Relaxed crystal structures

ScZr3 (P63/mmc), relaxed in r2SCAN:
{"group": "P6_3/mmc", "cell": {"a": 6.52, "c": 5.121}, "sites": [["Sc", "2c", "1/3", "2/3", 0.25], ["Zr", "6h", 0.8326, 0.6652, 0.25]]}

Zr3Co (Cmcm), no spin, relaxed in r2SCAN:
{"group": "Cmcm", "cell": {"a": 3.248, "b": 10.764, "c": 9.061}, "sites": [["Co", "4c", 0, 0.7238, 0.25], ["Zr", "4c", 0, 0.4144, 0.25], ["Zr", "8f", 0, 0.135, 0.058]]}

Zr3Ir (I-42m), relaxed in r2SCAN:
{"group": "I-42m", "cell": {"a": 10.766, "c": 5.739}, "sites": [["Ir", "8g", 0.2922, 0, 0.5], ["Zr", "8f", 0.354, 0, 0], ["Zr", "8i", 0.096, 0.096, 0.2387], ["Zr", "8i", 0.2947, 0.2947, 0.2446]]}

Zr3Pt (I-42m), relaxed in r2SCAN:
{"group": "I-42m", "cell": {"a": 10.865, "c": 5.701}, "sites": [["Pt", "8g", 0.293, 0, 0.5], ["Zr", "8f", 0.353, 0, 0], ["Zr", "8i", 0.0952, 0.0952, 0.2234], ["Zr", "8i", 0.2928, 0.2928, 0.2577]]}

Zr3Rh (I-42m), relaxed in r2SCAN:
{"group": "I-42m", "cell": {"a": 10.721, "c": 5.749}, "sites": [["Rh", "8g", 0.2938, 0, 0.5], ["Zr", "8f", 0.3548, 0, 0], ["Zr", "8i", 0.0959, 0.0959, 0.2363], ["Zr", "8i", 0.2955, 0.2955, 0.2472]]}

Zr3Ru (I-42m), relaxed in r2SCAN:
{"group": "I-42m", "cell": {"a": 10.691, "c": 5.754}, "sites": [["Ru", "8g", 0.2932, 0, 0.5], ["Zr", "8f", 0.3554, 0, 0], ["Zr", "8i", 0.0951, 0.0951, 0.2394], ["Zr", "8i", 0.296, 0.296, 0.2332]]}

Zr3Pd (I-42m), relaxed in r2SCAN:
{"group": "I-42m", "cell": {"a": 10.846, "c": 5.719}, "sites": [["Pd", "8g", 0.2884, 0, 0.5], ["Zr", "8f", 0.3562, 0, 0], ["Zr", "8i", 0.0952, 0.0952, 0.2115], ["Zr", "8i", 0.2921, 0.2921, 0.2609]]}

Zr3Bi (I-4), relaxed in r2SCAN:
{"group": "I-4", "cell": {"a": 11.516, "c": 5.829}, "sites": [["Bi", "8g", 0.289, 0.034, 0.471], ["Zr", "8g", 0.0801, 0.1049, 0.2013], ["Zr", "8g", 0.3548, 0.0243, 0.9724], ["Zr", "8g", 0.1849, 0.2142, 0.7678]]}

Zr3Os (I-42m), relaxed in r2SCAN:
{"group": "I-42m", "cell": {"a": 10.807, "c": 5.696}, "sites": [["Os", "8g", 0.291, 0, 0.5], ["Zr", "8f", 0.3548, 0, 0], ["Zr", "8i", 0.095, 0.095, 0.2462], ["Zr", "8i", 0.294, 0.294, 0.2331]]}

Zr3Os (I222), relaxed in r2SCAN:
{"group": "I222", "cell": {"a": 10.938, "b": 10.672, "c": 5.7}, "sites": [["Os", "4f", 0.2944, 0, 0.5], ["Os", "4h", 0.5, 0.7872, 0], ["Zr", "4e", 0.3575, 0, 0], ["Zr", "4g", 0, 0.3521, 0], ["Zr", "8k", 0.0987, 0.0912, 0.2459], ["Zr", "8k", 0.2936, 0.2941, 0.2329]]}

Zr3Sn (P63/mmc), relaxed in r2SCAN:
{"group": "P6_3/mmc", "cell": {"a": 6.315, "c": 5.17}, "sites": [["Sn", "2c", "1/3", "2/3", 0.25], ["Zr", "6h", 0.8318, 0.6636, 0.25]]}
